Relaxed structures from a DFT study of Ti(CH3NCH2) adsorbed on Si/Ti-terminated Ti5Si3(0001)

They can include metastable forms and reference structures, such as a clean host or a free molecule. Learned potentials proposed many of the starting structures, and made any amorphous part.

A slab (C2H5NSi36Ti55, net moment 4.6 μB), relaxed in rev-vdW-DF2 with the first 48 atoms held:
99
Lattice="12.894 0 0 -6.447 11.1665 0 0 0 25" pbc="T T F"
Si 6.447 0.807 6
Si 2.525 1.458 6
Si 10.369 1.458 6
Ti 0 1.858 6
Ti 4.838 2.793 6
Ti 8.056 2.793 6
Si 0 4.529 6
Si 3.922 5.18 6
Si 8.972 5.18 6
Ti 6.447 5.58 6
Ti -1.609 6.515 6
Ti 1.609 6.515 6
Si 6.447 8.251 6
Si -2.525 8.902 6
Si 2.525 8.902 6
Ti 0 9.303 6
Ti -4.838 10.237 6
Ti 4.838 10.237 6
Ti 4.298 0 7.276
Ti 8.596 0 7.276
Ti -2.149 3.722 7.276
Ti 2.149 3.722 7.276
Ti -4.298 7.444 7.276
Ti 4.298 7.444 7.276
Ti 1.609 0.929 8.552
Ti 11.285 0.929 8.552
Ti 6.447 1.864 8.552
Si 3.922 2.264 8.552
Si 8.972 2.264 8.552
Si 0 2.915 8.552
Ti 4.838 4.651 8.552
Ti 8.056 4.651 8.552
Ti 0 5.586 8.552
Si -2.525 5.987 8.552
Si 2.525 5.987 8.552
Si 6.447 6.637 8.552
Ti -1.609 8.373 8.552
Ti 1.609 8.373 8.552
Ti 6.447 9.308 8.552
Si -3.922 9.709 8.552
Si 3.922 9.709 8.552
Si 0 10.36 8.552
Ti 4.298 0 9.829
Ti 8.596 0 9.829
Ti -2.149 3.722 9.829
Ti 2.149 3.722 9.829
Ti -4.298 7.444 9.829
Ti 4.298 7.444 9.829
Ti 4.877 10.273 11.007
Si 6.437 0.783 11.072
Si 2.558 1.493 11.148
Si 10.34 1.483 11.119
Ti 0.003 1.833 11.069
Ti 4.868 2.804 11.072
Ti 8.025 2.812 11.083
Si 0.006 4.501 11.117
Si 3.906 5.171 11.061
Si 9.005 5.193 11.093
Ti 6.456 5.557 11.108
Ti -1.582 6.535 11.086
Ti 1.607 6.533 11.131
Si 6.467 8.236 11.089
Si -2.561 8.924 11.107
Si 2.562 8.943 11.13
Ti -0.001 9.274 11.083
Ti -4.854 10.277 11.053
Ti 4.333 7.395 12.393
Ti 4.322 0.008 12.542
Ti 8.517 0.068 12.515
Ti 8.602 7.415 12.532
Ti 10.737 3.728 12.551
Ti 2.169 3.788 12.573
Si 3.818 9.697 13.39
Ti 11.387 0.838 13.487
Ti 1.556 0.877 13.527
Ti 6.449 1.882 13.459
Ti 8.072 4.643 13.476
Ti 4.831 4.659 13.473
Ti 0.02 5.602 13.494
Ti -1.597 8.368 13.47
Ti 1.587 8.373 13.495
Ti 6.404 9.369 13.514
Si 0.005 2.903 13.64
Si -3.918 9.693 13.605
Si 3.921 2.273 13.654
Si 8.973 2.276 13.691
Si -2.482 6.001 13.697
Si 6.458 6.609 13.702
Si -0.008 10.332 13.716
Si 2.557 6.051 13.849
Ti 4.501 7.82 14.931
C 5.996 10.764 15.269
H 11.502 0.183 15.507
N 5.823 9.352 15.553
H 0.35 0.034 15.895
H -5.138 9.003 16.42
C 6.685 8.818 16.62
H 6.567 7.719 16.681
H 6.413 9.255 17.596

A slab (C2H5NSi36Ti55, net moment 2.5 μB), relaxed in rev-vdW-DF2 with the first 48 atoms held:
99
Lattice="12.894 0 0 -6.447 11.1665 0 0 0 25" pbc="T T F"
Si 6.447 0.807 6
Si 2.525 1.458 6
Si 10.369 1.458 6
Ti 0 1.858 6
Ti 4.838 2.793 6
Ti 8.056 2.793 6
Si 0 4.529 6
Si 3.922 5.18 6
Si 8.972 5.18 6
Ti 6.447 5.58 6
Ti -1.609 6.515 6
Ti 1.609 6.515 6
Si 6.447 8.251 6
Si -2.525 8.902 6
Si 2.525 8.902 6
Ti 0 9.303 6
Ti -4.838 10.237 6
Ti 4.838 10.237 6
Ti 4.298 0 7.276
Ti 8.596 0 7.276
Ti -2.149 3.722 7.276
Ti 2.149 3.722 7.276
Ti -4.298 7.444 7.276
Ti 4.298 7.444 7.276
Ti 1.609 0.929 8.552
Ti 11.285 0.929 8.552
Ti 6.447 1.864 8.552
Si 3.922 2.264 8.552
Si 8.972 2.264 8.552
Si 0 2.915 8.552
Ti 4.838 4.651 8.552
Ti 8.056 4.651 8.552
Ti 0 5.586 8.552
Si -2.525 5.987 8.552
Si 2.525 5.987 8.552
Si 6.447 6.637 8.552
Ti -1.609 8.373 8.552
Ti 1.609 8.373 8.552
Ti 6.447 9.308 8.552
Si -3.922 9.709 8.552
Si 3.922 9.709 8.552
Si 0 10.36 8.552
Ti 4.298 0 9.829
Ti 8.596 0 9.829
Ti -2.149 3.722 9.829
Ti 2.149 3.722 9.829
Ti -4.298 7.444 9.829
Ti 4.298 7.444 9.829
Si 6.453 0.767 11.101
Si 2.56 1.484 11.101
Si 10.341 1.474 11.107
Ti 0.002 1.831 11.091
Ti 4.878 2.8 11.068
Ti 8.037 2.804 11.063
Si -0.008 4.502 11.084
Si 9 5.196 11.088
Ti 6.444 5.548 11.086
Ti -1.589 6.537 11.083
Ti 1.574 6.532 11.069
Si 6.457 8.224 11.08
Si -2.563 8.923 11.094
Si 2.52 8.926 11.06
Ti -0.018 9.275 11.079
Ti 4.847 10.243 11.122
Ti -4.867 10.264 11.078
Si 3.89 5.18 11.177
Ti 4.279 7.475 12.394
Ti 4.297 0.002 12.536
Ti -2.142 3.733 12.543
Ti 2.108 3.723 12.539
Ti -4.29 7.445 12.531
Ti 2.164 11.138 12.547
Ti 8.014 4.611 13.432
Ti 1.617 0.94 13.478
Ti 11.289 0.92 13.481
Ti 6.448 1.895 13.456
Ti -0.031 5.591 13.456
Ti -1.628 8.383 13.471
Ti 1.612 8.406 13.464
Ti 6.437 9.306 13.457
Si 3.938 2.289 13.628
Si 8.954 2.269 13.645
Si 2.463 6.036 13.605
Si 6.436 6.638 13.621
Si -0.014 2.877 13.707
Si -2.517 6.003 13.683
Si -3.957 9.726 13.668
Si -0.006 10.344 13.665
Si 3.937 9.703 13.806
Ti 4.746 4.738 13.865
Ti 4.325 7.298 14.983
H 2.749 4.019 15.777
N 4.501 5.245 15.838
C 3.337 4.601 16.495
H 6.188 6.298 16.606
C 5.098 6.205 16.674
H 2.672 5.356 16.956
H 3.707 3.926 17.283
H 4.694 6.281 17.691
